Relaxed point defects in SiC (P63mc)

Each is one defect in a periodic cell, named by the atoms that it adds and removes. Nearby atoms may have rearranged, and its site needn't be the most stable one. Unless it was free, the lattice is the bulk crystal's, which may come from another functional.

Hg in place of one Si atom (C48HgSi47, charge +1, atomic moments summing to 1.8 μB), loosely relaxed in r2SCAN:
96
Lattice="0 0 10.0762 9.233 5.3307 0 0 10.6613 0" pbc="T T T"
C 1.786 2.807 1.786
C 7.44 8.142 1.785
C 0 10.37 1.785
C 0 5.323 1.888
C 6.161 5.334 1.889
C 3.103 5.351 1.88
C 1.541 7.961 1.88
C 4.577 8.012 1.881
C 3.071 10.665 1.888
C 6.125 10.681 1.88
C 4.646 13.338 1.88
C 7.688 13.285 1.881
Si 4.623 4.446 2.523
Si 1.564 4.494 2.528
Si 3.076 7.109 2.524
Si 6.094 7.107 2.524
Hg 9.222 7.103 2.514
Si 1.571 9.726 2.527
Si 4.606 9.777 2.52
Si 7.669 9.824 2.526
Si 3.135 12.432 2.528
Si 6.155 12.436 2.524
Si 9.231 12.427 2.521
Si 7.663 15.05 2.525
C 3.082 1.779 4.415
C 1.543 4.444 4.415
C 4.62 4.444 4.412
C 0.001 7.104 4.412
C 3.077 7.107 4.41
C 6.151 7.111 4.414
C 1.539 9.768 4.415
C 4.614 9.775 4.412
C 7.69 9.776 4.415
C 6.155 12.438 4.41
C 7.695 15.097 4.415
C 0.001 1.777 4.713
Si 4.625 2.669 5.039
Si 0.001 5.331 5.042
Si 3.086 5.335 5.039
Si 6.157 5.331 5.04
Si 1.54 7.987 5.039
Si 4.609 8 5.038
Si 3.079 10.661 5.042
Si 6.149 10.666 5.038
Si 7.694 13.317 5.038
Si 1.579 2.688 5.082
Si 7.656 8.019 5.082
Si 0.001 10.616 5.082
C 0 5.329 6.925
C 3.084 5.335 6.921
C 6.158 5.331 6.924
C 1.54 7.988 6.921
C 4.609 7.998 6.92
C 3.077 10.661 6.926
C 6.15 10.666 6.921
C 4.624 13.329 6.921
C 7.693 13.319 6.921
C 1.553 2.673 6.962
C 7.681 8.004 6.962
C 0.001 10.645 6.962
Si 0.002 3.562 7.563
Si 3.101 3.566 7.553
Si 1.543 6.214 7.554
Si 4.62 6.224 7.553
Si 7.688 6.215 7.563
Si 0.001 8.858 7.552
Si 3.073 8.884 7.554
Si 6.133 8.898 7.551
Si 1.547 11.546 7.563
Si 7.692 11.545 7.554
Si 4.615 11.555 7.554
Si 6.162 14.215 7.554
C 3.109 3.572 9.434
C 1.543 6.209 9.448
C 4.624 6.227 9.448
C 0 8.846 9.432
C 3.067 8.888 9.448
C 6.123 8.903 9.431
C 7.692 11.538 9.448
C 4.61 11.558 9.448
C 6.166 14.217 9.448
C -0.001 3.554 9.456
C 7.694 6.219 9.457
C 1.539 11.549 9.456
Si 1.562 2.679 10.019
Si 7.666 8.012 10.021
Si 0 10.629 10.021
Si 0.001 5.33 10.074
Si 3.088 5.339 10.07
Si 6.154 5.33 10.075
Si 1.542 7.981 10.069
Si 4.602 8.001 10.07
Si 3.078 10.661 10.074
Si 6.144 10.671 10.068
Si 4.629 13.331 10.07
Si 7.691 13.311 10.07
